Relaxed structures: amorphous Si64Y31Ca5 oxynitride with 58% N

A learned potential made each cell by melting and quenching, and DFT then relaxed it at 0 K.

A cell of the glass, with its volume free (Ca2N33O24Si26Y13), relaxed in r2SCAN+rVV10:
98
Lattice="10.6842 0 0 0 10.6842 0 0 0 10.6842" pbc="T T T"
O 1.275 8.075 0.097
N 5.772 8.524 0.098
O 8.646 8.057 0.564
O 8.66 1.434 0.742
O 9.68 4.959 0.823
O 5.78 4.711 0.928
N 1.9 1.788 0.979
O 4.621 1.523 1.337
Y 6.711 6.834 1.304
Y 4.312 9.783 1.429
Si 1.519 7.768 1.736
Si 3.223 2.229 1.93
N 3.481 3.977 2.051
O 2.406 6.362 2.066
Si 9.353 8.517 2.13
N 2.33 9.14 2.159
N 7.008 10.586 2.173
Si 8.494 0.829 2.288
Si 9.994 5.571 2.332
N 10.568 7.283 2.307
N 9.696 10.168 2.323
Si 5.172 4.395 2.384
O 0.593 4.715 2.826
Y 1.162 0.182 2.873
Si 2.205 4.9 2.854
O 4.948 5.98 2.918
N 5.379 8.545 2.989
N 8 8.005 3.069
N 8.51 5.289 3.237
Si 6.841 9.353 3.324
N 8.53 2.093 3.42
N 3.233 1.597 3.462
N 6.092 3.626 3.552
Si 7.823 3.605 3.848
O 0.723 2.197 4.001
Si 5.069 7.293 4.024
Si 8.034 6.687 4.302
Si 2.238 2.502 4.454
N 2.478 4.27 4.515
Ca 5.442 1.191 4.583
O 6.939 9.971 4.828
N 6.418 6.735 4.943
O 3.857 7.028 5.071
N 1.194 10.222 5.111
Y 4.805 4.854 5.243
O 4.08 10.277 5.283
Y 9.862 1.831 5.392
N 8.253 3.674 5.544
N 8.97 7.098 5.627
Si 2.638 0.021 5.788
O 2.604 1.783 5.901
Y 0.188 8.376 5.887
Si 1.682 4.78 6.08
N 1.084 6.321 6.258
N 5.493 3.245 6.474
Y 7.238 8.529 6.45
N 0.523 3.579 6.597
O 9.19 9.643 6.606
Si 7.076 3.612 6.751
O 3.147 4.776 6.936
Y 9.681 5.343 6.895
Y 3.215 7.204 7.193
O 7.377 5.077 7.543
O 2.809 10.539 7.481
O 5.2 0.891 7.584
N 9.971 1.275 7.674
Y 3.538 2.714 7.671
N 4.965 8.822 7.923
O 7.535 2.577 7.975
Si 9.246 10.505 7.976
Si 0.13 2.7 8.107
O 1.292 8.491 8.068
Si 4.249 10.313 8.248
O 7.531 10.67 8.207
Si 6.585 1.318 8.356
N 7.554 7.613 8.717
Si 6.914 5.969 8.824
N 1.527 2.17 8.865
N 5.259 6.305 8.935
N 9.839 3.831 9.026
O 2.515 6.572 9.16
Si 5.677 7.973 9.204
N 10.292 6.61 9.323
Si 1.154 7.424 9.292
N 9.574 9.537 9.348
Ca 1.362 10.593 9.494
Si 9.084 7.914 9.586
N 3.941 0.116 9.845
N 3.795 3.034 9.941
N 6.313 1.591 9.978
Si 10.595 4.936 10.089
O 7.598 5.434 10.164
Si 2.002 2.858 10.319
Si 4.653 1.603 10.366
Y 8.026 3.266 10.378
N 1.484 4.489 10.5
Y 3.679 5.24 10.486
Y 7.549 10.256 10.636

A cell of the glass, with its volume free (Ca2N35O25Si28Y13), relaxed in r2SCAN+rVV10:
103
Lattice="10.9919 0 0 0 10.9919 0 0 0 10.9919" pbc="T T T"
Si 3.543 7.451 0.166
Si 10.161 0.432 0.317
O 0.747 0.803 0.372
N 2.189 6.497 0.744
Si 0.657 7.389 0.932
Si 5.387 1.396 1.037
Ca 0.35 2.886 1.186
Ca 2.215 10.358 1.24
Si 8.267 1.788 1.256
N 7.803 3.43 1.362
O 4.746 7.585 1.367
Y 7.217 7.449 1.53
N 6.885 0.771 1.632
O 5.161 2.921 1.693
O 5.697 5.321 1.653
O 4.154 0.568 1.752
O 0.754 8.754 1.783
N 9.705 1.009 1.993
Si 6.42 3.872 2.176
Si 2.063 5.582 2.254
N 0.387 6.21 2.26
N 2.132 3.916 2.47
O 8.612 6.056 2.625
Si 4.795 6.463 2.599
N 6.793 9.148 2.954
Si 10.092 5.598 3.127
Si 6.881 10.822 3.096
N 3.263 6.299 3.234
O 10.21 3.938 3.253
Si 3.952 0.51 3.435
Si 9.859 0.419 3.57
N 3.113 10.059 3.666
O 6.518 3.887 3.784
N 5.976 6.74 3.802
O 5.581 0.497 3.957
Si 2.545 3.341 4.034
Y 0.718 8.302 3.979
O 10.927 10.279 3.962
N 8.228 0.138 4.058
N 3.445 1.931 4.127
Si 6.488 8.315 4.416
O 10.232 6.302 4.601
Si 10.432 3.231 4.78
Y 7.692 5.588 4.778
N 10.096 1.556 4.927
O 1.091 3.428 4.981
Si 3.583 9.395 5.131
O 3.48 4.211 5.174
Y 5.473 2.601 5.265
Y 3.981 6.464 5.387
N 5.109 8.638 5.367
Si 8.541 0.809 5.573
N 7.783 8.139 5.646
N 2.408 8.2 5.617
N 9.329 4.08 5.755
N 7.444 1.866 6.204
O 3.887 10.636 6.209
N 10.748 8.39 6.252
N 6.776 4.402 6.522
Si 9.118 8.861 6.588
Y 0.369 0.087 6.725
N 9.053 10.597 6.688
Si 8.133 3.324 6.774
Y 10.332 5.904 6.833
O 2.103 1.504 6.9
Si 1.323 8.206 6.98
Si 3.396 0.681 7.321
Y 2.62 3.676 7.269
Y 6.184 9.119 7.286
N 4.35 5.528 7.451
O 4.607 1.861 7.57
O 1.352 6.65 7.614
O 0.465 4.109 7.73
Si 6.022 5.069 7.862
N 1.628 9.505 8.006
N 6.334 6.903 8.198
O 4.148 8.389 8.195
N 8.87 2.998 8.27
N 8.774 8.432 8.275
O 10.88 1.44 8.4
O 8.815 5.766 8.457
O 6.397 0 8.562
Si 10.547 3.021 8.634
Si 4.604 6.827 8.564
N 3.674 0.004 8.846
Y 8.562 0.614 8.821
Si 7.9 7.064 8.891
Si 5.117 0.905 9.031
Si 2.994 9.437 9.027
N 6.295 4.352 9.344
O 2.704 3.883 9.41
Y 1.352 5.606 9.626
N 4.063 6.343 10.033
O 10.776 3.84 10.096
Si 9.542 8.455 10.056
Y 8.323 4.102 10.161
N 5.254 1.745 10.422
N 10.87 7.392 10.441
N 8.103 7.483 10.531
N 9.598 10.083 10.459
Y 4.54 4.059 10.568
N 3.016 8.927 10.613
N 9.047 1.694 10.737

A cell of the glass, with its volume free (Ca2N33O24Si26Y13), relaxed in r2SCAN+rVV10:
98
Lattice="10.8362 0 0 0 10.8362 0 0 0 10.8362" pbc="T T T"
O 8.309 1.095 0.004
N 3.913 6.197 0.093
Y 0.038 7.957 0.3
N 2.09 10.601 0.404
Si 0.478 0.4 0.624
O 4.38 9.119 0.552
N 5.843 0.614 0.81
N 6.738 3.152 0.843
Si 8.756 5.98 0.831
Y 5.865 7.287 0.816
O 3.944 3.535 1.045
O 10.201 10.039 0.985
Si 2.945 9.496 1.375
N 2.131 8.056 1.461
Si 3.176 6.692 1.622
O 8.894 7.413 1.638
Y 8.071 10.546 1.755
N 0.411 1.548 1.896
Y 1.86 3.414 1.896
Si 8.027 3.372 1.95
N 8.694 4.83 2.082
N 2.194 5.567 2.407
Y 4.942 2.174 2.459
N 4.63 6.973 2.594
N 8.483 2.025 2.811
O 3.532 10.119 2.774
Si 10.188 2.036 3.144
O 2.893 2.186 3.336
O 10.806 3.587 3.428
N 5.834 0.541 3.687
Y 1.692 0.274 3.815
Ca 8.549 6.397 3.841
Si 1.921 6.092 3.965
Si 4.605 10.357 4.087
O 5.518 3.489 4.207
Si 4.669 7.212 4.246
N 0.183 6.338 4.38
N 10.493 1.071 4.491
O 5.192 8.818 4.536
N 8.232 10.243 4.523
Si 0.235 4.598 4.709
Si 9.863 10.375 4.725
O 1.893 4.602 4.799
N 2.998 7.141 4.805
N 0.222 9.226 4.758
Y 7.307 1.596 4.956
N 7.834 4.51 5.084
N 3.378 0.022 5.191
Si 6.158 4.598 5.272
N 5.682 6.282 5.269
Si 10.729 7.728 5.512
Ca 3.502 2.958 5.661
Y 7.014 9.103 6.037
N 10.317 4.077 6.062
N 9.134 7.625 6.131
Si 8.649 4.181 6.503
Si 2.719 7.451 6.459
N 5.552 0.068 6.688
O 1.089 7.458 6.679
Si 3.849 10.472 6.741
N 5.67 3.998 6.837
O 8.317 2.637 6.976
O 3.614 8.741 6.993
Si 0.318 3.223 7.241
O 1.902 3.551 7.21
O 0.202 1.616 7.405
O 3.249 6.318 7.522
Y 5.439 6.09 7.731
Si 8.599 7.12 7.669
N 8.66 5.41 7.842
O 2.702 0.008 7.873
O 4.007 2.294 7.981
N 6.976 7.743 7.975
Si 5.392 3.039 8.23
N 7.778 10.372 8.232
Si 6.169 0.212 8.256
Y 9.168 1.486 8.758
N 10.722 3.825 8.764
Y 1.492 5.601 8.818
Y 2.026 1.887 8.863
N 6.415 1.82 9.002
O 9.165 8.062 9.021
Si 7.685 8.902 9.131
N 5.039 10.175 9.175
Si 9.447 4.761 9.278
Y 2.918 9.207 9.328
N 5.35 4.283 9.513
O 1.387 7.68 9.47
O 8.233 3.694 9.724
O 2.532 4.012 9.937
O 0.192 1.057 10.002
Si 6.852 4.352 10.406
N 10.03 5.789 10.52
Si 3.95 4.534 10.594
Si 6.782 1.657 10.716
Si 5.597 10.068 10.724
N 7.26 5.888 10.807
N 7.048 9.108 10.761

A cell of the glass, with its volume free (Ca2N33O24Si26Y13), relaxed in r2SCAN+rVV10:
98
Lattice="10.6955 0 0 0 10.6955 0 0 0 10.6955" pbc="T T T"
Y 8.788 9.137 0.014
Si 1.903 2.916 0.098
N 2.653 1.325 0.182
N 3.361 3.876 0.21
Y 10.411 5.209 0.328
Ca 1.798 8.099 0.509
N 10.023 7.392 0.667
Si 5.716 0.774 0.761
Y 5.523 7.679 0.783
O 6.409 5.342 0.854
O 7.228 0.104 0.967
N 5.666 2.449 1.21
N 3.443 6.54 1.196
N 0.879 3.481 1.354
Si 4.137 3.142 1.611
N 4.5 10.565 1.667
Si 0.191 0.039 1.783
Si 2.983 0.678 1.767
Si 9.679 7.689 2.277
O 9.783 9.504 2.268
O 9.268 4.101 2.431
Si 5.965 5.169 2.391
N 1.753 10.31 2.431
N 10.206 1.389 2.573
Si 10.587 3.064 2.639
O 6.153 9.003 2.588
N 3.265 2.088 2.683
N 4.441 4.408 2.743
Si 3.746 6.052 2.784
N 8.163 7.364 2.809
N 5.424 6.66 2.996
Y 8.155 0.346 3.105
O 0.282 7.065 3.07
Si 5.039 10.093 3.249
O 6.909 4.488 3.476
Si 6.722 7.732 3.506
Si 8.421 4.006 3.892
N 6.1 0.399 4.082
Y 5.81 2.521 4.122
N 2.758 6.374 4.081
N 3.785 9.527 4.215
N 8.114 2.397 4.293
Si 1.289 7.169 4.347
Si 2.134 9.989 4.289
N 0.256 3.604 4.378
Y 2.444 2.956 4.541
N 1.29 8.7 5.025
N 6.426 8.016 5.104
N 1.749 0.719 5.229
N 8.774 5.095 5.152
O 8.826 10.455 5.265
Y 9.871 1.685 5.549
Si 10.384 4.88 5.492
Y 4.165 7.663 5.521
O 0.574 6.278 5.577
O 4.244 2.621 5.752
Y 6.776 10.068 6.018
Y 7.111 6.25 6.338
O 4.889 5.519 6.459
Ca 10.059 9.115 6.53
O 1.315 2.611 6.705
Si 1.763 0.986 6.935
N 5.986 1.115 7.228
Si 4.585 1.991 7.219
N 10.501 4.703 7.34
O 9.123 2.528 7.478
O 2.512 4.691 7.482
O 3.1 7.62 7.539
O 8.349 7.721 7.472
Si 4.161 4.879 7.75
N 5.692 8.06 7.685
N 0.434 0.35 7.828
N 3.222 1.129 7.881
Si 1.188 3.74 7.9
O 7.488 4.699 7.889
Si 8.968 4.069 8.009
Y 1.147 6.782 7.953
O 4.782 3.395 8.166
Si 7.172 8.399 8.439
Si 4.366 7.56 8.61
N 7.661 10.053 8.571
Si 6.549 0.666 8.762
O 0.195 8.591 8.809
N 4.373 5.838 9.17
Si 0.758 10.083 9.198
N 0.975 3.052 9.379
Si 3.421 0.523 9.512
Y 9.651 1.728 9.484
O 7.374 1.892 9.517
O 2.364 9.908 9.488
O 9.042 4.004 9.681
N 5.137 0.503 9.813
Y 6.403 3.845 9.917
N 1.597 6.006 9.934
O 7.174 7.813 9.98
O 4.15 8.325 9.997
Si 3.14 5.557 10.509
N 10.669 10.621 10.687

A cell of the glass, with its volume free (Ca2N35O25Si28Y13), relaxed in r2SCAN+rVV10:
103
Lattice="10.9896 0 0 0 10.9896 0 0 0 10.9896" pbc="T T T"
N 1.648 8.138 0.038
Ca 2.377 2.948 0.163
O 8.261 0.025 0.394
Si 7.361 1.455 0.685
O 8.773 5.704 0.876
N 9.758 8.271 0.925
Y 1.73 10.222 1.077
Si 4.522 1.568 1.251
N 10.587 0.427 1.549
O 6.642 4.09 1.504
Si 5.087 4.576 1.511
Y 10.225 4.185 1.615
N 6.061 1.028 1.69
N 8.511 2.408 1.675
O 4.166 3.238 1.789
Y 2.179 6.656 1.83
Si 9.505 6.875 1.77
N 3.108 0.821 1.897
O 10.981 6.164 2.124
Y 8.969 9.603 2.528
Si 9.737 1.519 2.602
Si 7.551 3.439 2.705
O 4.841 5.509 2.832
N 2.742 8.569 3.015
O 8.628 7.324 3.094
N 10.525 2.836 3.312
O 8.377 4.703 3.272
O 10.844 8.809 3.433
Si 2.943 0.642 3.614
O 8.723 0.648 3.587
O 2.157 5.258 3.64
N 5.867 8.563 3.792
N 6.516 2.853 3.876
Y 6.765 6.297 3.859
Y 6.153 0.645 3.984
Si 4.182 8.915 4.038
Si 1.357 8.96 4.012
N 1.522 10.729 4.173
O 3.064 2.1 4.299
N 4.179 10.651 4.264
Y 3.904 3.979 4.568
O 8.258 9.483 4.719
Si 10.312 3.235 4.962
Si 1.389 5.747 4.994
O 0.116 4.723 5.245
N 1.182 7.541 5.248
Si 6.769 8.939 5.221
Si 6.858 3.309 5.472
Y 9.792 8.053 5.476
Si 0.705 0.395 5.579
O 6.006 4.779 5.553
N 3.858 8.277 5.633
N 10.715 1.769 5.671
N 8.615 3.53 5.824
O 7.24 7.455 5.826
Y 8.901 0.453 5.898
N 10.627 10.102 6.037
N 2.675 5.753 6.18
N 6.278 10.273 6.16
N 6.139 2.054 6.366
Si 2.574 7.528 6.43
Y 3.812 10.323 6.577
N 1.851 0.48 6.868
N 3.087 3.161 7.078
Si 6.326 0.586 7.293
Si 8.586 4.253 7.359
O 9.488 5.594 7.465
Ca 6.045 6.409 7.474
Si 2.006 1.981 7.639
Si 2.805 4.758 7.569
O 9.793 8.146 7.696
N 7.89 0.677 7.975
O 0.572 2.677 8.014
O 7.085 4.409 8.027
N 2.345 8.357 7.955
Y 0.494 9.777 8.05
N 4.879 0.572 8.233
O 1.415 5.144 8.348
Y 5.186 2.98 8.52
N 4.171 5.173 8.496
O 9.165 3.249 8.568
Si 9.436 6.841 8.593
O 2.405 1.525 9.188
Si 8.335 1.729 9.157
O 7.922 6.709 9.17
Si 10.655 2.823 9.31
Si 3.803 0.585 9.578
N 10.74 6.735 9.748
Si 2.799 8.521 9.699
N 9.895 1.422 9.87
Si 0.917 5.411 9.872
O 4.046 7.476 9.933
Si 3.887 5.83 10.044
N 3.11 10.134 10.09
N 7.193 2.384 10.211
N 10.78 9.878 10.181
Y 7.361 4.916 10.427
N 0.159 3.934 10.461
N 4.364 1.824 10.589
Si 10.929 8.222 10.716
N 2.381 5.407 10.825
Si 9.921 0.115 10.972
N 5.159 5.263 10.984

A cell of the glass, with its volume free (Ca2N33O24Si26Y13), relaxed in r2SCAN+rVV10:
98
Lattice="10.8271 0 0 0 10.8271 0 0 0 10.8271" pbc="T T T"
N 10.378 4.737 0.052
Si 8.143 1.263 0.377
N 4.459 1.848 0.378
Si 8.85 3.92 0.503
O 9.494 2.317 0.555
O 8.09 7.839 0.646
N 1.456 1.988 0.7
Y 1.144 8.283 1.003
O 3.522 7.379 1.148
Si 4.322 8.93 1.196
N 2.17 5.172 1.428
Si 0.442 5.175 1.493
Si 0.216 2.227 1.748
N 2.855 9.767 1.709
N 7.762 4.029 1.752
Y 6.854 6.144 1.873
Y 7.96 9.566 1.949
O 7.652 1.255 1.95
Y 3.559 2.982 1.994
N 4.799 5.132 2
Si 3.43 6.035 2.176
N 0.026 6.662 2.17
N 5.715 8.938 2.17
N 10.79 3.791 2.502
O 10.36 9.248 2.653
Si 7.391 2.754 2.881
N 10.611 1.394 3.157
N 8.265 7.594 3.311
Si 9.983 7.602 3.281
N 3.63 1.012 3.381
Si 2.835 10.323 3.352
N 5.776 2.665 3.457
O 3.286 6.574 3.767
Si 5.536 9.333 3.841
Si 10.092 2.95 3.93
Si 10.683 10.572 3.878
Si 5.141 1.223 4.134
O 2.893 3.669 4.108
N 8.453 2.768 4.229
N 3.841 9.245 4.239
Ca 1.246 5.433 4.258
O 6.869 5.49 4.336
N 1.467 10.535 4.287
N 6.291 10.771 4.295
Y 4.916 4.397 4.62
Si 7.394 7.046 4.686
O 10.708 7.308 4.691
Si 4.059 7.693 4.763
N 5.795 7.833 4.75
N 9.523 10.312 5.028
Y 2.229 1.816 5.08
N 0.07 3.584 5.302
Y 7.952 0.834 5.701
O 4.535 1.519 5.715
Ca 8.164 4.493 6.211
O 3.732 7.055 6.214
N 8.052 7.155 6.198
Y 9.881 8.502 6.444
O 6.758 2.637 6.512
Si 0.556 4.139 6.804
N 1.951 5.242 6.815
N 4.351 3.819 6.851
Si 5.235 2.367 7.027
O 1.649 2.85 7.318
Si 2.413 6.852 7.258
Y 6.109 7.391 7.284
N 1.177 7.901 7.266
Si 2.913 4.011 7.6
O 6.672 5.286 7.776
O 4.795 9.211 7.83
O 8.127 0.11 7.853
N 10.31 4.481 8.01
N 5.046 1.517 8.47
N 10.23 9.387 8.558
O 3.451 7.099 8.676
Si 0.871 8.634 8.78
O 7.213 8.459 8.863
O 10.271 1.26 8.973
Si 3.734 8.862 9.028
Si 9.374 10.726 8.984
Y 6.317 10.449 9.101
O 2.731 4.15 9.218
O 9.006 6.71 9.24
Si 6.753 4.909 9.337
Si 9.624 5.23 9.333
N 2.227 9.582 9.288
Y 0.627 2.848 9.542
O 5.485 3.941 9.76
N 8.245 4.24 9.773
Si 5.389 2.291 9.944
Si 7.694 7.408 9.976
O 0.795 7.473 9.983
O 6.99 1.849 10.231
Y 3.985 5.575 10.347
N 6.376 6.295 10.259
N 4.658 9.296 10.412
N 8.535 10.597 10.601
Y 2.909 0.403 10.734
